Relaxed structures: P-3m1 Sb2Te(0001) on Fm-3m Rh(110)

5 cells of Sb2Te(0001) on 8 of Rh(110), with [1-100] along [001]; the film is strained by +1.5% and −0.5% in the plane and −0.5% along its normal. The learned potential PET-MAD placed the film on the substrate, for up to three pairs of terminations. DFT then relaxed up to 6 Å on each side of the interface, with the rest of the substrate held and the rest of the film rigid, and the same atoms of each slab alone.

The interface (72 Rh, 30 Sb and 15 Te atoms), relaxed in r2SCAN+rVV10:
117
Lattice="0 7.589 0 -10.7325 -3.7945 0 0 0 40.32" pbc="T T F"
Rh -10.727 -0.002 6.527
Rh -8.044 -0.002 6.527
Rh -5.361 -0.003 6.527
Rh -2.678 -0.003 6.527
Rh -10.727 3.792 6.527
Rh -8.044 3.792 6.527
Rh -5.361 3.792 6.527
Rh -2.678 3.792 6.527
Rh -9.389 -1.897 7.73
Rh -6.706 -1.897 7.73
Rh -9.389 1.897 7.73
Rh -6.706 1.897 7.73
Rh -4.023 1.897 7.73
Rh -1.34 1.897 7.73
Rh -4.023 5.692 7.73
Rh -1.34 5.692 7.73
Rh -10.731 -3.793 9.089
Rh -10.731 0.001 9.089
Rh -8.047 0.001 9.089
Rh -5.364 0.001 9.089
Rh -2.681 0.001 9.089
Rh -8.047 3.796 9.089
Rh -5.364 3.796 9.089
Rh -2.681 3.796 9.089
Rh -9.39 -1.897 10.46
Rh -6.707 -1.897 10.46
Rh -9.39 1.897 10.46
Rh -6.707 1.897 10.46
Rh -4.024 1.897 10.46
Rh -1.341 1.897 10.46
Rh -4.024 5.692 10.46
Rh -1.341 5.692 10.46
Rh -8.049 0 11.755
Rh -5.366 0 11.755
Rh -2.683 0 11.755
Rh 0 0 11.755
Rh -8.049 3.794 11.755
Rh -5.366 3.794 11.755
Rh -2.683 3.795 11.755
Rh 0 3.795 11.755
Rh -9.389 -1.896 13.087
Rh -6.69 -1.896 13.103
Rh -9.393 1.899 13.086
Rh -6.691 1.898 13.076
Rh -4.023 1.89 13.095
Rh -1.36 1.897 13.076
Rh -4.024 5.695 13.081
Rh -1.357 5.692 13.103
Rh -8.04 0.003 14.401
Rh -0.012 0.005 14.402
Rh -8.044 3.801 14.423
Rh -0.006 3.804 14.423
Rh -5.362 -0.013 14.509
Rh -2.691 -0.011 14.506
Rh -5.357 3.789 14.47
Rh -2.692 3.796 14.472
Rh -9.388 -1.877 15.726
Rh -9.396 1.915 15.728
Rh -6.719 1.892 15.713
Rh -1.33 1.893 15.713
Rh -6.71 -1.888 15.794
Rh -4.024 1.868 15.782
Rh -4.024 5.684 15.781
Rh -1.339 5.702 15.793
Rh -8.086 -0.004 17.034
Rh -10.697 3.794 17.034
Rh -10.691 0.075 17.064
Rh -8.094 3.864 17.061
Rh -5.412 3.717 17.186
Rh -2.638 3.72 17.185
Rh -5.412 -0.005 17.365
Rh -2.638 -0.001 17.369
Sb -7.043 1.913 18.423
Sb -1.006 1.915 18.425
Sb -4.028 5.546 18.485
Sb -4.023 1.974 18.671
Sb -8.222 -1.846 18.86
Sb -10.562 1.952 18.859
Sb -5.98 -0.629 20.083
Sb -2.069 -0.632 20.086
Sb -10.263 -0.638 20.591
Sb -8.52 3.165 20.592
Sb -10.46 -3.015 22.588
Sb -4.024 0.722 22.623
Sb -8.316 0.778 22.593
Sb -6.175 4.517 22.609
Sb -1.871 4.519 22.609
Sb -8.314 -1.794 24.148
Sb -10.461 2 24.148
Sb -6.168 2 24.148
Sb -1.875 2 24.148
Sb -4.021 5.795 24.148
Te -10.461 -0.549 26.683
Te -6.168 -0.549 26.683
Te -1.875 -0.549 26.683
Te -8.315 3.245 26.683
Te -4.021 3.245 26.683
Sb -10.461 -3.074 28.364
Sb -8.314 0.721 28.364
Sb -4.021 0.721 28.364
Sb -6.168 4.515 28.364
Sb -1.875 4.515 28.364
Te -8.314 -1.777 30.272
Te -10.46 2.017 30.272
Te -6.167 2.017 30.272
Te -1.874 2.017 30.272
Te -4.021 5.812 30.272
Sb -10.456 -0.486 32.225
Sb -6.163 -0.486 32.225
Sb -1.87 -0.486 32.225
Sb -8.309 3.309 32.225
Sb -4.016 3.309 32.225
Te -10.46 -3.006 33.894
Te -8.313 0.788 33.894
Te -4.02 0.788 33.894
Te -6.167 4.582 33.894
Te -1.874 4.582 33.894

The strained slab of P-3m1 Sb2Te(0001) alone (30 Sb and 15 Te atoms), relaxed in r2SCAN+rVV10:
45
Lattice="0 7.589 0 -10.7325 -3.7945 0 0 0 28.8" pbc="T T F"
Sb -8.332 -1.817 6.852
Sb -10.478 1.977 6.854
Sb -6.186 1.978 6.857
Sb -1.891 1.978 6.855
Sb -4.038 5.773 6.858
Sb -10.473 -0.549 8.368
Sb -6.184 -0.549 8.368
Sb -1.888 -0.548 8.368
Sb -8.331 3.247 8.368
Sb -4.035 3.245 8.368
Sb -10.472 -3.057 10.67
Sb -8.325 0.738 10.669
Sb -4.033 0.737 10.669
Sb -6.179 4.532 10.669
Sb -1.886 4.532 10.669
Sb -8.324 -1.787 12.178
Sb -10.47 2.007 12.178
Sb -6.177 2.007 12.178
Sb -1.884 2.007 12.178
Sb -4.031 5.802 12.178
Te -10.47 -0.542 14.713
Te -6.177 -0.542 14.713
Te -1.884 -0.542 14.713
Te -8.324 3.252 14.713
Te -4.031 3.252 14.713
Sb -10.47 -3.067 16.394
Sb -8.324 0.728 16.394
Sb -4.031 0.728 16.394
Sb -6.177 4.522 16.394
Sb -1.884 4.522 16.394
Te -8.323 -1.77 18.302
Te -10.47 2.024 18.302
Te -6.177 2.024 18.302
Te -1.884 2.024 18.302
Te -4.03 5.819 18.302
Sb -10.465 -0.479 20.255
Sb -6.172 -0.479 20.255
Sb -1.879 -0.479 20.255
Sb -8.319 3.316 20.255
Sb -4.026 3.315 20.255
Te -10.469 -3 21.924
Te -8.323 0.795 21.924
Te -4.03 0.795 21.924
Te -6.176 4.589 21.924
Te -1.883 4.589 21.924

The interface (72 Rh, 30 Sb and 15 Te atoms), relaxed in r2SCAN+rVV10:
117
Lattice="0 7.589 0 -10.7325 -3.7945 0 0 0 40.96" pbc="T T F"
Rh -10.727 -0.002 6.736
Rh -8.044 -0.002 6.736
Rh -5.361 -0.003 6.736
Rh -2.678 -0.003 6.736
Rh -10.727 3.792 6.736
Rh -8.044 3.792 6.736
Rh -5.361 3.792 6.736
Rh -2.678 3.792 6.736
Rh -9.389 -1.897 7.939
Rh -6.706 -1.897 7.939
Rh -9.389 1.897 7.939
Rh -6.706 1.897 7.939
Rh -4.023 1.897 7.939
Rh -1.34 1.897 7.939
Rh -4.023 5.692 7.939
Rh -1.34 5.692 7.939
Rh -10.731 -3.793 9.299
Rh -10.731 0.001 9.299
Rh -8.047 0.001 9.299
Rh -5.364 0.001 9.299
Rh -2.681 0.001 9.299
Rh -8.047 3.796 9.299
Rh -5.364 3.796 9.299
Rh -2.681 3.796 9.299
Rh -9.39 -1.897 10.669
Rh -6.707 -1.897 10.669
Rh -9.39 1.897 10.669
Rh -6.707 1.897 10.669
Rh -4.024 1.897 10.669
Rh -1.341 1.897 10.669
Rh -4.024 5.692 10.669
Rh -1.341 5.692 10.669
Rh -8.049 0 11.965
Rh -5.366 0 11.965
Rh -2.683 0 11.965
Rh 0 0 11.965
Rh -8.049 3.794 11.965
Rh -5.366 3.794 11.965
Rh -2.683 3.795 11.965
Rh 0 3.795 11.965
Rh -9.394 -1.893 13.298
Rh -6.692 -1.897 13.304
Rh -9.388 1.905 13.299
Rh -6.696 1.898 13.297
Rh -4.024 1.892 13.297
Rh -1.353 1.898 13.297
Rh -4.025 5.693 13.292
Rh -1.357 5.691 13.304
Rh -8.046 -0.003 14.634
Rh -0.007 -0.002 14.636
Rh -8.046 3.812 14.638
Rh -0.002 3.815 14.635
Rh -5.362 -0.012 14.701
Rh -2.688 -0.007 14.695
Rh -5.361 3.787 14.675
Rh -2.686 3.793 14.679
Rh -9.391 -1.867 15.944
Rh -9.391 1.926 15.948
Rh -6.723 1.877 15.926
Rh -1.326 1.878 15.929
Rh -6.708 -1.883 15.983
Rh -4.024 1.856 15.975
Rh -4.025 5.686 15.977
Rh -1.342 5.708 15.982
Rh -8.091 -0.019 17.285
Rh -10.714 0.112 17.281
Rh -10.69 3.776 17.288
Rh -8.074 3.91 17.282
Rh -5.409 3.687 17.381
Rh -2.643 3.694 17.381
Rh -5.413 -0.004 17.556
Rh -2.637 -0.004 17.563
Te -7.113 1.976 18.66
Te -0.937 1.974 18.665
Te -4.032 5.515 18.655
Sb -4.021 1.922 18.852
Te -8.221 -1.857 19.162
Te -10.561 1.93 19.156
Sb -2.119 -0.557 20.26
Sb -5.931 -0.533 20.265
Sb -10.461 -0.41 21.322
Sb -8.303 3.393 21.323
Te -10.535 -3.017 22.819
Te -8.237 0.779 22.819
Te -6.121 4.534 22.78
Te -1.916 4.529 22.787
Te -4.016 0.79 23.022
Sb -8.308 -1.713 24.779
Sb -10.455 2.082 24.779
Sb -6.162 2.082 24.779
Sb -1.869 2.082 24.779
Sb -4.015 5.876 24.779
Te -10.455 -0.444 26.46
Te -6.162 -0.444 26.46
Te -1.869 -0.444 26.46
Te -8.308 3.351 26.46
Te -4.015 3.351 26.46
Sb -10.455 -2.993 28.994
Sb -8.309 0.801 28.994
Sb -4.016 0.801 28.994
Sb -6.162 4.596 28.994
Sb -1.869 4.596 28.994
Sb -8.305 -1.715 30.494
Sb -10.452 2.079 30.494
Sb -6.159 2.079 30.494
Sb -1.866 2.079 30.494
Sb -4.012 5.874 30.494
Sb -10.45 -0.435 32.798
Sb -6.157 -0.435 32.798
Sb -1.865 -0.435 32.798
Sb -8.304 3.36 32.798
Sb -4.011 3.36 32.798
Sb -10.452 -2.956 34.299
Sb -8.306 0.839 34.299
Sb -4.013 0.839 34.299
Sb -6.159 4.633 34.299
Sb -1.866 4.633 34.299

The strained slab of P-3m1 Sb2Te(0001) alone (30 Sb and 15 Te atoms), relaxed in r2SCAN+rVV10:
45
Lattice="0 7.589 0 -10.7325 -3.7945 0 0 0 28.8" pbc="T T F"
Te -8.319 -1.762 6.844
Te -10.465 2.033 6.844
Te -6.173 2.033 6.843
Te -1.879 2.033 6.844
Te -4.026 5.828 6.844
Sb -10.465 -0.484 8.505
Sb -6.172 -0.484 8.505
Sb -1.879 -0.485 8.505
Sb -8.319 3.31 8.505
Sb -4.026 3.31 8.505
Te -10.466 -2.996 10.461
Te -8.319 0.799 10.461
Te -4.027 0.798 10.461
Te -6.173 4.593 10.461
Te -1.88 4.593 10.461
Sb -8.32 -1.701 12.406
Sb -10.466 2.093 12.406
Sb -6.173 2.093 12.406
Sb -1.881 2.093 12.406
Sb -4.027 5.888 12.406
Te -10.466 -0.432 14.087
Te -6.173 -0.432 14.087
Te -1.88 -0.432 14.087
Te -8.32 3.362 14.087
Te -4.027 3.362 14.087
Sb -10.467 -2.981 16.621
Sb -8.32 0.813 16.621
Sb -4.027 0.813 16.621
Sb -6.174 4.608 16.621
Sb -1.881 4.608 16.621
Sb -8.317 -1.703 18.121
Sb -10.463 2.091 18.121
Sb -6.17 2.091 18.121
Sb -1.877 2.091 18.121
Sb -4.024 5.886 18.121
Sb -10.462 -0.423 20.425
Sb -6.169 -0.423 20.425
Sb -1.876 -0.423 20.425
Sb -8.316 3.371 20.425
Sb -4.023 3.371 20.425
Sb -10.464 -2.944 21.926
Sb -8.317 0.851 21.926
Sb -4.024 0.85 21.926
Sb -6.171 4.645 21.926
Sb -1.878 4.645 21.926
